Relaxed structures: Pm-3m MgAu(110) on F-43m ZnTe(110)

11 cells of MgAu(110) on 6 of ZnTe(110), with [1-13] along [1-1-1]; the film is strained by −2.3% and −2.3% in the plane and +2.0% along its normal. The learned potential PET-MAD placed the film on the substrate, for up to three pairs of terminations. DFT then relaxed up to 6 Å on each side of the interface, with the rest of the substrate held and the rest of the film rigid, and the same atoms of each slab alone.

The interface (55 Au, 55 Mg, 54 Te and 54 Zn atoms), relaxed in r2SCAN+rVV10:
218
Lattice="8.606 6.0853 0 -8.606 12.1707 0 0 0 43.2" pbc="T T F"
Te -2.155 4.4 6.973
Te 2.148 4.4 6.973
Te -6.458 10.485 6.973
Te -2.155 10.485 6.973
Te 2.148 10.485 6.973
Te -2.155 16.57 6.973
Zn -0.005 5.62 7.701
Zn 4.298 5.62 7.701
Zn -4.308 11.705 7.701
Zn -0.005 11.705 7.701
Zn 4.298 11.705 7.701
Zn -0.005 17.79 7.701
Zn -2.153 3.059 9.234
Zn 2.15 3.059 9.234
Zn -6.456 9.144 9.234
Zn -2.153 9.144 9.234
Zn 2.15 9.144 9.234
Zn -2.153 15.23 9.234
Te -0.003 1.528 9.338
Te -4.306 7.614 9.338
Te -0.003 7.614 9.338
Te 4.3 7.613 9.338
Te -4.306 13.699 9.338
Te -0.003 13.699 9.338
Te -2.151 4.547 11.442
Te 2.152 4.547 11.442
Te -6.454 10.633 11.442
Te -2.151 10.633 11.442
Te 2.152 10.633 11.442
Te -2.151 16.718 11.442
Zn 0.001 6.075 11.486
Zn 4.304 6.075 11.486
Zn -4.302 12.16 11.486
Zn 0.001 12.16 11.486
Zn 4.304 12.16 11.486
Zn 0.001 18.245 11.486
Te 0 1.521 13.608
Zn -2.151 3.043 13.608
Zn 2.152 3.043 13.608
Te -4.303 7.607 13.608
Te 0 7.607 13.608
Te 4.303 7.607 13.608
Zn -6.454 9.128 13.608
Zn -2.151 9.128 13.608
Zn 2.151 9.128 13.608
Te -4.303 13.692 13.608
Te 0 13.692 13.608
Zn -2.152 15.213 13.608
Zn 0 0 15.76
Te -2.151 4.564 15.76
Te 2.151 4.564 15.76
Te 6.454 4.564 15.76
Zn -4.303 6.085 15.76
Zn 0 6.085 15.76
Zn 4.303 6.085 15.76
Te -6.455 10.649 15.76
Te -2.152 10.649 15.76
Te 2.151 10.649 15.76
Zn -4.303 12.171 15.76
Zn 0 12.171 15.76
Te 0 1.521 17.911
Zn -2.151 3.043 17.911
Zn 2.152 3.043 17.911
Te -4.303 7.607 17.911
Te 0 7.607 17.911
Te 4.303 7.607 17.911
Zn -6.454 9.128 17.911
Zn -2.151 9.128 17.911
Zn 2.151 9.128 17.911
Te -4.303 13.692 17.911
Te 0 13.692 17.911
Zn -2.152 15.213 17.911
Te -2.165 4.613 20.012
Te 6.408 4.562 20.03
Te 2.147 4.658 19.978
Zn -4.289 12.122 20.047
Zn -0.031 18.189 20.016
Zn -4.303 6.127 20.087
Zn -0.026 6.158 20.136
Zn 4.309 6.162 20.13
Te -6.465 10.642 20.059
Te -2.126 10.629 20.07
Te 2.188 10.652 20.054
Zn 0.021 12.145 20.059
Zn 2.201 2.966 21.918
Te -0.011 1.57 22.072
Zn -2.173 3.086 22.131
Zn -2.142 15.117 22.086
Te -4.312 7.665 22.228
Zn 2.208 9.11 22.177
Te -4.307 13.633 22.215
Te 0.017 13.651 22.224
Zn 2.13 15.223 22.216
Te 0.056 7.656 22.322
Zn -2.142 9.135 22.252
Te 4.336 7.567 22.382
Te -1.985 4.81 24.096
Te 2.174 4.308 24.15
Te -1.92 16.729 24.163
Te -2.314 10.776 24.337
Te 2.193 10.755 24.28
Te -6.593 10.611 24.414
Zn 4.378 5.826 24.491
Zn -4.133 6.366 24.522
Zn 7.881 7.092 24.508
Zn -0.114 12.335 24.506
Zn 0.435 6.254 24.616
Zn -4.859 12.773 24.68
Mg 1.257 2.332 26.507
Mg -5 9.427 26.52
Mg -1.853 14.978 26.503
Mg 0.398 9.994 26.587
Mg 2.119 12.707 26.621
Mg -2.701 4.366 26.739
Mg -1.19 7.2 26.714
Mg 4.324 7.733 26.674
Mg -0.117 17.657 26.693
Mg 2.868 5.01 26.839
Au 1.506 7.441 26.808
Au 7.171 7.929 26.81
Mg -3.218 12.188 26.834
Au -4.551 14.569 26.799
Au 5.56 5.337 26.905
Au -3.865 6.98 26.959
Au -2.289 9.613 26.974
Au 3.165 10.144 26.997
Au -6.007 12.115 27.044
Au -0.562 12.619 27.002
Au 0.901 15.133 26.985
Au 0.071 4.78 27.054
Au -1.064 16.324 28.947
Au 0.581 0.872 29.036
Au 2.076 3.556 29.031
Au 5.206 9.052 29.038
Au -4.202 10.769 29.013
Au 1.274 11.356 29.043
Mg 4.817 3.868 29.135
Au -1.897 5.83 29.086
Au -0.281 8.599 29.069
Au -2.515 13.61 29.093
Au 2.889 14.122 29.067
Mg -0.689 3.301 29.19
Mg 0.887 6.108 29.244
Au 3.615 6.387 29.198
Mg 6.427 6.622 29.19
Mg -3.011 8.316 29.249
Mg 2.426 8.83 29.195
Mg -6.918 10.535 29.197
Mg -1.451 11.085 29.208
Mg 4.008 11.588 29.208
Mg -5.264 13.314 29.279
Mg 0.178 13.876 29.295
Mg 1.303 2.224 31.519
Mg -2.609 4.437 31.519
Au 0.129 4.713 31.519
Mg 2.867 4.99 31.519
Au 5.606 5.267 31.519
Au -3.783 6.926 31.519
Mg -1.044 7.203 31.519
Au 1.694 7.48 31.519
Mg 4.432 7.756 31.519
Au 7.17 8.033 31.519
Mg -4.956 9.416 31.519
Au -2.218 9.692 31.519
Mg 0.52 9.969 31.519
Au 3.259 10.246 31.519
Au -6.13 11.905 31.519
Mg -3.392 12.182 31.519
Au -0.653 12.459 31.519
Mg 2.085 12.735 31.519
Au -4.565 14.671 31.519
Mg -1.827 14.948 31.519
Au 0.911 15.225 31.519
Mg -0.262 17.714 31.519
Mg -0.657 3.332 33.844
Mg 4.82 3.885 33.844
Mg 0.908 6.098 33.844
Mg 6.384 6.651 33.844
Mg -3.004 8.311 33.844
Mg 2.473 8.864 33.844
Mg -6.916 10.524 33.844
Mg -1.439 11.077 33.844
Mg 4.037 11.63 33.844
Mg -5.351 13.29 33.844
Mg 0.125 13.843 33.844
Au 0.517 0.842 33.864
Au 2.082 3.608 33.864
Au -1.83 5.821 33.864
Au 3.647 6.374 33.864
Au -0.265 8.587 33.864
Au 5.212 9.14 33.864
Au -4.177 10.8 33.864
Au 1.3 11.353 33.864
Au -2.612 13.566 33.864
Au 2.865 14.119 33.864
Au -1.047 16.332 33.864
Au 0.122 4.716 36.084
Au 5.599 5.269 36.084
Au -3.789 6.929 36.084
Au 1.687 7.482 36.084
Au 7.164 8.036 36.084
Au -2.225 9.695 36.084
Au 3.252 10.248 36.084
Au -6.136 11.908 36.084
Au -0.66 12.461 36.084
Au -4.572 14.674 36.084
Au 0.905 15.227 36.084
Mg 1.295 2.229 36.294
Mg -2.617 4.442 36.294
Mg 2.859 4.995 36.294
Mg -1.052 7.208 36.294
Mg 4.424 7.761 36.294
Mg -4.964 9.421 36.294
Mg 0.512 9.974 36.294
Mg -3.4 12.187 36.294
Mg 2.077 12.74 36.294
Mg -1.835 14.953 36.294
Mg -0.27 17.719 36.294

The strained slab of Pm-3m MgAu(110) alone (55 Au and 55 Mg atoms), relaxed in r2SCAN+rVV10:
110
Lattice="8.606 6.0853 0 -8.606 12.1707 0 0 0 23.04" pbc="T T F"
Mg 1.308 2.231 6.683
Mg -2.589 4.435 6.682
Mg 2.887 4.99 6.681
Mg -1.039 7.21 6.68
Mg 4.437 7.762 6.68
Mg -4.944 9.418 6.685
Mg 0.537 9.97 6.682
Mg -3.377 12.184 6.678
Mg 2.096 12.738 6.678
Mg -1.818 14.952 6.682
Mg -0.243 17.713 6.68
Au 0.148 4.727 6.927
Au 5.623 5.277 6.927
Au -3.774 6.923 6.928
Au 1.701 7.475 6.928
Au 7.177 8.025 6.928
Au -2.203 9.7 6.928
Au 3.275 10.254 6.927
Au -6.114 11.913 6.928
Au -0.641 12.462 6.928
Au -4.557 14.668 6.928
Au 0.922 15.222 6.928
Au 0.535 0.842 9.136
Au 2.1 3.609 9.137
Au -1.812 5.822 9.136
Au 3.664 6.375 9.136
Au -0.248 8.588 9.136
Au 5.229 9.139 9.136
Au -4.158 10.801 9.136
Au 1.318 11.354 9.135
Au -2.595 13.566 9.135
Au 2.882 14.118 9.135
Au -1.029 16.332 9.136
Mg -0.638 3.332 9.19
Mg 4.839 3.885 9.192
Mg 0.927 6.098 9.2
Mg 6.403 6.65 9.2
Mg -2.986 8.311 9.193
Mg 2.491 8.864 9.192
Mg -6.896 10.523 9.193
Mg -1.42 11.077 9.197
Mg 4.056 11.629 9.199
Mg -5.333 13.29 9.198
Mg 0.143 13.843 9.197
Mg 1.32 2.224 11.528
Mg -2.592 4.437 11.528
Au 0.147 4.713 11.528
Mg 2.885 4.99 11.528
Au 5.623 5.267 11.528
Au -3.765 6.926 11.528
Mg -1.027 7.203 11.528
Au 1.711 7.479 11.528
Mg 4.45 7.756 11.528
Au 7.188 8.033 11.528
Mg -4.939 9.416 11.528
Au -2.2 9.692 11.528
Mg 0.538 9.969 11.528
Au 3.276 10.245 11.528
Au -6.112 11.905 11.528
Mg -3.374 12.182 11.528
Au -0.636 12.458 11.528
Mg 2.102 12.735 11.528
Au -4.548 14.671 11.528
Mg -1.809 14.948 11.528
Au 0.929 15.224 11.528
Mg -0.245 17.714 11.528
Au 0.535 0.842 13.872
Mg -0.64 3.332 13.852
Au 2.1 3.608 13.872
Mg 4.837 3.885 13.852
Au -1.812 5.821 13.872
Mg 0.925 6.098 13.852
Au 3.664 6.374 13.872
Mg 6.402 6.651 13.852
Mg -2.986 8.311 13.852
Au -0.247 8.587 13.872
Mg 2.49 8.864 13.852
Au 5.229 9.14 13.872
Mg -6.898 10.524 13.852
Au -4.159 10.8 13.872
Mg -1.422 11.077 13.852
Au 1.317 11.353 13.872
Mg 4.055 11.63 13.852
Mg -5.334 13.29 13.852
Au -2.595 13.566 13.872
Mg 0.143 13.843 13.852
Au 2.882 14.119 13.872
Au -1.03 16.332 13.872
Au 0.14 4.716 16.092
Au 5.617 5.269 16.092
Au -3.772 6.929 16.092
Au 1.705 7.482 16.092
Au 7.181 8.036 16.092
Au -2.207 9.695 16.092
Au 3.269 10.248 16.092
Au -6.119 11.908 16.092
Au -0.642 12.461 16.092
Au -4.554 14.674 16.092
Au 0.922 15.227 16.092
Mg 1.312 2.229 16.302
Mg -2.6 4.442 16.302
Mg 2.877 4.995 16.302
Mg -1.035 7.208 16.302
Mg 4.442 7.761 16.302
Mg -4.947 9.421 16.302
Mg 0.53 9.974 16.302
Mg -3.382 12.187 16.302
Mg 2.094 12.74 16.302
Mg -1.817 14.953 16.302
Mg -0.253 17.719 16.302
